Relaxed surfaces of MnRu3 (P63/mmc)

Miller indices refer to the conventional cell with roughly a = 5.3 Å, c = 4.2 Å. A slab's termination, or an adsorbate's site, needn't be the most stable one. Unless it was free, the lattice is the bulk crystal's, which may come from another functional.

A (0001) slab (6 Mn and 18 Ru atoms, net moment 8.5 μB), relaxed in r2SCAN:
24
Lattice="5.3827 0 0 -2.6914 4.6616 0 0 0 25.1602" pbc="T T F"
Mn 0 3.108 7.178
Ru 1.324 0.764 7.285
Ru 4.059 0.764 7.285
Ru 2.691 3.133 7.285
Ru 0 1.577 9.349
Ru -1.326 3.873 9.349
Ru 1.326 3.873 9.349
Mn 2.691 1.554 9.365
Ru 1.347 0.778 11.497
Ru 4.036 0.778 11.497
Mn 0 3.108 11.537
Ru 2.691 3.106 11.497
Mn 2.691 1.554 13.624
Ru 0 1.555 13.664
Ru -1.345 3.884 13.664
Ru 1.345 3.884 13.664
Ru 1.365 0.788 15.811
Ru 4.017 0.788 15.811
Mn 0 3.108 15.795
Ru 2.691 3.085 15.811
Ru 0 1.529 17.876
Ru -1.367 3.897 17.876
Ru 1.367 3.897 17.876
Mn 2.691 1.554 17.982

A (10-10) slab (6 Mn and 18 Ru atoms, net moment 6.9 μB), relaxed in r2SCAN:
24
Lattice="4.2961 0 0 0 5.3827 0 0 0 26.843" pbc="T T F"
Ru 1.074 1.404 7.308
Ru 1.074 3.979 7.308
Mn 3.222 0 7.956
Ru 3.222 2.691 8.002
Ru 1.074 0 9.49
Mn 1.074 2.691 9.574
Ru 3.222 1.35 10.317
Ru 3.222 4.032 10.317
Ru 1.074 1.343 11.876
Ru 1.074 4.04 11.876
Mn 3.222 2.691 12.629
Ru 3.222 0 12.658
Mn 1.074 0 14.214
Ru 1.074 2.691 14.185
Ru 3.222 1.349 14.967
Ru 3.222 4.034 14.967
Ru 1.074 1.341 16.526
Ru 1.074 4.042 16.526
Mn 3.222 0 17.269
Ru 3.222 2.691 17.353
Ru 1.074 0 18.841
Mn 1.074 2.691 18.887
Ru 3.222 1.287 19.535
Ru 3.222 4.095 19.535

A (10-13) slab (16 Mn and 48 Ru atoms, net moment 21.8 μB), relaxed in r2SCAN:
64
Lattice="5.3827 0 0 2.6914 14.6297 0 0 0 25.143" pbc="T T F"
Mn 5.383 2.635 7.279
Ru 2.691 2.587 7.376
Ru 4.016 8.502 7.808
Ru 6.749 8.502 7.808
Ru 1.339 0.44 7.985
Ru 4.043 0.44 7.985
Mn 5.383 6.242 8.323
Ru 2.691 6.356 8.435
Mn 5.383 12.808 8.559
Ru 2.691 12.854 8.654
Ru 1.351 4.065 9.008
Ru 4.032 4.065 9.008
Ru 4.016 10.624 9.235
Ru 6.75 10.624 9.235
Ru 5.383 1.814 9.725
Mn 2.691 1.789 9.763
Ru 5.383 8.368 9.95
Mn 2.691 8.365 10.012
Ru 4.048 14.185 10.412
Ru 6.718 14.185 10.412
Ru 1.331 6.155 10.638
Ru 4.052 6.155 10.638
Mn 2.691 11.968 11.108
Ru 5.383 11.977 11.086
Ru 2.691 3.914 11.296
Mn 5.383 3.927 11.315
Ru 4.03 9.753 11.749
Ru 6.735 9.753 11.749
Ru 1.35 1.697 12.008
Ru 4.033 1.697 12.008
Ru 2.691 7.53 12.467
Mn 5.383 7.533 12.454
Ru 2.691 14.079 12.676
Mn 5.383 14.076 12.689
Ru 1.341 5.282 13.135
Ru 4.041 5.282 13.135
Ru 4.03 11.855 13.394
Ru 6.735 11.855 13.394
Mn 2.691 3.052 13.828
Ru 5.383 3.065 13.847
Mn 2.691 9.641 14.035
Ru 5.383 9.632 14.057
Ru 1.36 0.824 14.505
Ru 4.023 0.824 14.505
Ru 4.048 7.424 14.731
Ru 6.718 7.424 14.731
Mn 2.691 13.244 15.131
Ru 5.383 13.241 15.193
Ru 2.691 5.165 15.418
Mn 5.383 5.19 15.38
Ru 4.016 10.985 15.908
Ru 6.75 10.985 15.908
Ru 1.341 2.914 16.135
Ru 4.042 2.914 16.135
Ru 2.691 8.755 16.489
Mn 5.383 8.8 16.584
Ru 5.383 0.623 16.708
Mn 2.691 0.737 16.82
Ru 1.352 6.539 17.158
Ru 4.031 6.539 17.158
Ru 4.016 13.107 17.335
Ru 6.749 13.107 17.335
Ru 5.383 4.392 17.767
Mn 2.691 4.344 17.864

A (20-21) slab (12 Mn and 36 Ru atoms, net moment 14.5 μB), relaxed in r2SCAN:
48
Lattice="5.3827 0 0 2.6914 9.7753 0 0 0 25.0119" pbc="T T F"
Mn 5.383 4.244 7.205
Ru 2.691 4.402 7.306
Ru 4.049 9.154 7.287
Ru 6.717 9.154 7.287
Mn 2.691 1.697 7.517
Ru 5.383 1.576 7.588
Ru 4.063 6.546 7.598
Ru 6.703 6.546 7.598
Ru 1.357 3.201 9.245
Ru 4.026 3.201 9.245
Ru 2.691 8.085 9.239
Mn 5.383 8.109 9.323
Ru 1.357 0.554 9.577
Ru 4.026 0.554 9.577
Mn 2.691 5.467 9.616
Ru 5.383 5.481 9.58
Mn 2.691 2.084 11.308
Ru 5.383 2.093 11.305
Ru 4.03 6.97 11.313
Ru 6.736 6.97 11.313
Mn 2.691 9.249 11.632
Ru 1.351 4.341 11.655
Ru 4.031 4.341 11.655
Ru 5.383 9.243 11.665
Ru 5.383 5.862 13.347
Ru 1.34 0.988 13.357
Ru 4.043 0.988 13.357
Mn 2.691 5.856 13.38
Ru 2.691 3.236 13.707
Mn 5.383 3.245 13.704
Ru 4.03 8.135 13.699
Ru 6.736 8.135 13.699
Ru 1.334 4.775 15.434
Ru 4.048 4.775 15.434
Mn 2.691 9.637 15.396
Ru 5.383 9.624 15.432
Mn 5.383 6.996 15.689
Ru 1.334 2.128 15.767
Ru 4.048 2.128 15.767
Ru 2.691 7.02 15.773
Ru 2.691 3.754 17.424
Ru 4.063 8.559 17.413
Ru 6.703 8.559 17.413
Mn 5.383 3.632 17.495
Ru 5.383 0.928 17.706
Ru 4.049 5.951 17.725
Ru 6.717 5.951 17.725
Mn 2.691 1.086 17.806
